Relaxed surfaces of SrCaHf2O6 (R-3)

Miller indices refer to the conventional cell with roughly a = 5.6 Å, c = 31.2 Å. A slab's termination, or an adsorbate's site, needn't be the most stable one. Unless it was free, the lattice is the bulk crystal's, which may come from another functional.

A (0001) slab (2 Ca, 4 Hf, 12 O and 2 Sr atoms), relaxed in r2SCAN:
20
Lattice="5.5952 0 0 -2.7976 4.8456 0 0 0 24.9734" pbc="T T F"
Ca 0 0 7.999
O 1.009 1.811 8.651
O -1.734 3.067 8.651
O 0.725 4.814 8.651
Hf 2.798 1.615 9.648
Hf 0 3.23 9.886
O 2.227 0.054 10.964
O 4.435 1.901 10.964
O 1.731 2.89 10.964
Sr 0 0 11.956
Sr 2.798 1.615 13.017
O 0.571 1.561 14.009
O -1.731 3.571 14.009
O 1.16 4.56 14.009
Hf 0 3.23 15.088
Hf 0 0 15.326
O -0.725 1.647 16.322
O 1.734 3.394 16.322
O -1.009 4.65 16.322
Ca 2.798 1.615 16.975
